BaLaCu2Ge2 (P-3m1)

BaLaCu2Ge2 was modelled from BaYCu2Ge2 (P-3m1; itself a constructed crystal) by replacing Y by La.

We optimised the atoms and lattice with plane-wave r2SCAN in our DFT code, keeping the symmetry. For comparison we relaxed it with PBEsol (our DFT code).

Computing times, on virtual CPUs of a shared AMD EPYC server
Method | k-points | One run
r2SCAN (our DFT code) | 10×10×5 | 51 s on 1 CPU
PBEsol (our DFT code) | 10×10×5 | 37 s on 1 CPU
OFR2 (VASP) | 10×10×5 | not given
MS2 (GPAW) | 10×10×5 | not given
HSE06 (our DFT code) | 8×8×4 | 48 s on 4 CPUs
HSE12+SOC (our DFT code) | 8×8×4 | 2.5 min on 16 CPUs
One run is the wall time to compute the 6-atom cell from scratch, at fixed geometry with those k-points, plus any analysis of its bands, orbitals and charges, which differs between methods.

The plasma energy is the unscreened one, from the bands' slopes on the Fermi surface, which was sampled on a fine grid of its own, and not on the k-mesh. It is not the plasmon's energy, which is shifted by transitions between bands. Among metals that have been measured, Drude fits to optical data mostly come within 10% of such values for simple and noble metals. They are up to about 40% lower for transition metals and their compounds, and lower still for strongly correlated ones. The mean over directions is a root mean square, and can be far from the value in any one direction: here the values in the basal plane and along c differ by a factor of up to 4.0. The resistivity is only the part that phonons cause in a perfect, ordered crystal, by the Boltzmann equation with harmonic phonons and no thermal expansion. In tests, half of 74 compounds measured 1.1 to 2 times r2SCAN's value, or 1.2 to 2.1 times PBEsol's, in part from their defects. A quarter measured more, carbides often several times as much, and a few about a third less than was computed. The mean over directions is the inverse of the mean conductivity, and is near a polycrystal's value.

The crystal is trigonal (P-3m1). Its primitive cell in extended XYZ format, in Å:
6
Lattice="4.2709 0 0 -2.1354 3.6987 0 0 0 9.1374" pbc="T T T"
Cu 0 2.466 2.481
Cu 2.135 1.233 6.657
Ge 0 2.466 6.657
Ge 2.135 1.233 2.48
La 0 0 4.569
Ba 0 0 0

Property | Method and value
Formation energy (eV/atom) | r2SCAN gives −0.590, PBEsol gives −0.526
Volume per atom (Å³) | r2SCAN gives 24.06, PBEsol gives 23.17
Resistivity from phonons at 300 K (mean over directions), in μΩ cm | r2SCAN gives 34.9, PBEsol gives 41.2
Drude plasma energy (mean over directions), in eV | r2SCAN gives 3.26, PBEsol gives 3.26

It has no band gap in r2SCAN. It has none in HSE06 or HSE12+SOC either.

At 0 K, r2SCAN finds no imaginary vibration in a supercell of 192 atoms.